Relaxed structures: I4/mmm TiAl3(001) on I-42m Cu2HgGeS4(001)

2 cells of TiAl3(001) on 1 of Cu2HgGeS4(001), with [1-10] along [100]; the film is strained by +1.8% and +1.8% in the plane and −0.7% along its normal. The learned potential PET-MAD placed the film on the substrate, for up to three pairs of terminations. DFT then relaxed up to 6 Å on each side of the interface, with the rest of the substrate held and the rest of the film rigid, and the same atoms of each slab alone.

The interface (18 Al, 10 Cu, 5 Ge, 5 Hg, 20 S and 6 Ti atoms), relaxed in r2SCAN+rVV10:
64
Lattice="5.4911 0 0 0 5.4911 0 0 0 50.4" pbc="T T F"
Cu 0.001 2.759 6.643
S 3.838 1.435 6.774
S 1.667 4.066 6.774
Hg 5.489 0 8.11
Ge 2.746 2.746 8.238
S 1.494 1.497 9.632
S 4.003 3.991 9.632
Cu 0.002 2.743 10.818
Cu 2.748 5.487 10.807
S 4.255 1.236 12.007
S 1.236 4.255 12.007
Ge 0 0 13.422
Hg 2.746 2.746 13.422
S 1.236 1.236 14.837
S 4.255 4.255 14.837
Cu 2.746 0 16.032
Cu 0 2.746 16.032
S 3.981 1.51 17.227
S 1.51 3.981 17.227
Hg 0 0 18.642
Ge 2.746 2.746 18.642
S 1.51 1.51 20.057
S 3.981 3.981 20.057
Cu 2.746 0 21.252
Cu 0 2.746 21.252
S 4.255 1.236 22.448
S 1.236 4.255 22.448
Ge 0 0 23.862
Hg 2.746 2.746 23.862
S 1.236 1.236 25.277
S 4.255 4.255 25.277
Cu 5.427 2.715 26.482
Cu 2.708 5.419 26.486
S 3.964 1.424 27.678
S 1.425 3.961 27.693
Hg 0.73 0.765 28.954
Ge 2.717 2.711 29.115
Cu 1.84 1.689 31.188
S 4.677 1.842 31.68
S 1.869 4.664 31.678
Ti 0.474 0.458 33.246
Ti 3.251 3.228 33.163
Al 3.212 0.495 33.321
Al 0.524 3.192 33.292
Al 1.864 1.844 35.383
Al 4.609 1.842 35.39
Al 1.866 4.583 35.391
Al 4.612 4.582 35.356
Al 0.491 0.464 37.482
Ti 3.236 0.465 37.482
Ti 0.492 3.209 37.482
Al 3.238 3.21 37.484
Al 1.861 1.834 39.596
Al 4.609 1.834 39.595
Al 1.864 4.58 39.595
Al 4.607 4.58 39.596
Ti 0.489 0.46 41.732
Al 3.233 0.461 41.662
Al 0.487 3.207 41.662
Ti 3.235 3.205 41.732
Al 1.861 1.834 43.738
Al 4.607 1.837 43.74
Al 1.862 4.583 43.74
Al 4.607 4.58 43.738

The strained slab of I4/mmm TiAl3(001) alone (18 Al and 6 Ti atoms), relaxed in r2SCAN+rVV10:
24
Lattice="5.4911 0 0 0 5.4911 0 0 0 24" pbc="T T F"
Al 3.203 0.402 6.739
Al 0.457 3.147 6.739
Ti 0.457 0.401 6.817
Ti 3.203 3.147 6.817
Al 1.831 1.774 8.885
Al 4.576 1.774 8.885
Al 1.83 4.519 8.885
Al 4.576 4.52 8.885
Al 0.458 0.401 10.971
Ti 3.203 0.401 11.037
Ti 0.458 3.147 11.037
Al 3.203 3.147 10.971
Al 1.83 1.775 13.126
Al 4.578 1.775 13.124
Al 1.832 4.521 13.124
Al 4.575 4.521 13.126
Al 3.202 0.402 15.192
Al 0.456 3.147 15.192
Ti 0.458 0.4 15.261
Ti 3.204 3.146 15.261
Al 1.83 1.775 17.267
Al 4.576 1.777 17.269
Al 1.83 4.523 17.269
Al 4.576 4.52 17.267

The interface (18 Al, 10 Cu, 5 Ge, 5 Hg, 20 S and 6 Ti atoms), relaxed in r2SCAN+rVV10:
64
Lattice="5.4911 0 0 0 5.4911 0 0 0 50.4" pbc="T T F"
Cu 0.001 2.759 6.683
S 3.838 1.435 6.814
S 1.667 4.066 6.814
Hg 5.489 0 8.15
Ge 2.746 2.746 8.278
S 1.494 1.497 9.671
S 4.003 3.991 9.672
Cu 2.748 5.487 10.846
Cu 0.002 2.743 10.858
S 4.255 1.236 12.047
S 1.236 4.255 12.047
Ge 0 0 13.462
Hg 2.746 2.746 13.462
S 1.236 1.236 14.877
S 4.255 4.255 14.877
Cu 2.746 0 16.072
Cu 0 2.746 16.072
S 3.981 1.51 17.267
S 1.51 3.981 17.267
Hg 0 0 18.682
Ge 2.746 2.746 18.682
S 1.51 1.51 20.097
S 3.981 3.981 20.097
Cu 2.746 0 21.292
Cu 0 2.746 21.292
S 4.255 1.236 22.487
S 1.236 4.255 22.487
Ge 0 0 23.902
Hg 2.746 2.746 23.902
S 1.236 1.236 25.317
S 4.255 4.255 25.317
Cu 0.002 2.747 26.499
Cu 2.744 5.489 26.5
S 3.988 1.503 27.676
S 1.501 3.989 27.682
Hg 5.482 0.004 29.103
Ge 2.743 2.742 29.09
S 1.544 1.449 30.501
S 3.967 4.012 30.503
Cu 5.488 2.714 31.633
Al 1.399 1.343 33.226
Al 4.072 4.086 33.221
Al 4.133 1.327 33.302
Al 1.341 4.106 33.304
Ti 2.736 2.715 35.253
Al 5.481 2.714 35.341
Ti 5.48 5.46 35.279
Al 2.735 5.461 35.354
Al 1.363 1.347 37.398
Al 4.113 1.344 37.402
Al 1.359 4.085 37.402
Al 4.109 4.083 37.398
Ti 5.482 2.715 39.501
Ti 2.736 5.46 39.501
Al 2.735 2.715 39.565
Al 5.48 5.461 39.565
Al 1.363 1.342 41.692
Al 4.108 1.343 41.693
Al 1.362 4.089 41.693
Al 4.109 4.088 41.692
Ti 2.734 2.713 43.725
Ti 5.479 5.459 43.725
Al 5.479 2.713 43.825
Al 2.733 5.459 43.825

The strained slab of I4/mmm TiAl3(001) alone (18 Al and 6 Ti atoms), relaxed in r2SCAN+rVV10:
24
Lattice="5.4911 0 0 0 5.4911 0 0 0 24" pbc="T T F"
Al 1.369 1.339 6.743
Al 4.114 1.339 6.743
Al 1.369 4.085 6.743
Al 4.114 4.084 6.743
Ti 2.741 2.712 8.708
Ti 5.486 5.457 8.708
Al 5.487 2.712 8.829
Al 2.741 5.457 8.829
Al 1.367 1.339 10.858
Al 4.113 1.339 10.858
Al 1.367 4.084 10.858
Al 4.113 4.085 10.858
Ti 5.485 2.711 12.947
Ti 2.74 5.457 12.947
Al 2.738 2.712 13.011
Al 5.484 5.457 13.011
Al 1.367 1.338 15.139
Al 4.111 1.34 15.139
Al 1.365 4.086 15.139
Al 4.112 4.084 15.139
Ti 2.737 2.71 17.172
Ti 5.483 5.455 17.172
Al 5.482 2.71 17.271
Al 2.737 5.455 17.271
